Relaxed crystal structures

CsRb2Au3As2 (R-3m), relaxed in r2SCAN+rVV10:
{"group": "R-3m", "cell": {"a": 6.311, "c": 20.771}, "sites": [["Cs", "3a", 0, 0, 0], ["Rb", "6c", 0, 0, 0.4148], ["Au", "9d", 0.5, 0, 0.5], ["As", "6c", 0, 0, 0.2492]]}

Rb3Au3Sb2 (R-3m), relaxed in r2SCAN+rVV10:
{"group": "R-3m", "cell": {"a": 6.407, "c": 21.768}, "sites": [["Rb", "3a", 0, 0, 0], ["Rb", "6c", 0, 0, 0.4198], ["Au", "9d", 0.5, 0, 0.5], ["Sb", "6c", 0, 0, 0.255]]}

Rb2Au3GeAs (R3m), relaxed in r2SCAN+rVV10:
{"group": "R3m", "cell": {"a": 6.494, "c": 16.625}, "sites": [["Rb", "3a", 0, 0, 0.395], ["Rb", "3a", 0, 0, 0.6473], ["Au", "9b", 0.492, 0.508, 0.5194], ["Ge", "3a", 0, 0, 0.1022], ["As", "3a", 0, 0, 0.9571]]}

Rb2Au3SiAs (R3m), relaxed in r2SCAN+rVV10:
{"group": "R3m", "cell": {"a": 6.418, "c": 16.328}, "sites": [["Rb", "3a", 0, 0, 0.395], ["Rb", "3a", 0, 0, 0.6497], ["Au", "9b", 0.4929, 0.5071, 0.5203], ["Si", "3a", 0, 0, 0.1068], ["As", "3a", 0, 0, 0.9636]]}

K3Au3As2 (R-3m), relaxed in r2SCAN+rVV10:
{"group": "R-3m", "cell": {"a": 6.051, "c": 20.25}, "sites": [["K", "3a", 0, 0, 0], ["K", "6c", 0, 0, 0.4154], ["Au", "9d", 0.5, 0, 0.5], ["As", "6c", 0, 0, 0.2559]]}

Rb2NaAu3Sb2 (R-3m), relaxed in r2SCAN+rVV10:
{"group": "R-3m", "cell": {"a": 6.265, "c": 21.715}, "sites": [["Na", "3a", 0, 0, 0], ["Rb", "6c", 0, 0, 0.4194], ["Au", "9d", 0.5, 0, 0.5], ["Sb", "6c", 0, 0, 0.2577]]}

Rb2KAu3Sb2 (R-3m), relaxed in r2SCAN+rVV10:
{"group": "R-3m", "cell": {"a": 6.36, "c": 21.718}, "sites": [["K", "3a", 0, 0, 0], ["Rb", "6c", 0, 0, 0.4198], ["Au", "9d", 0.5, 0, 0.5], ["Sb", "6c", 0, 0, 0.256]]}
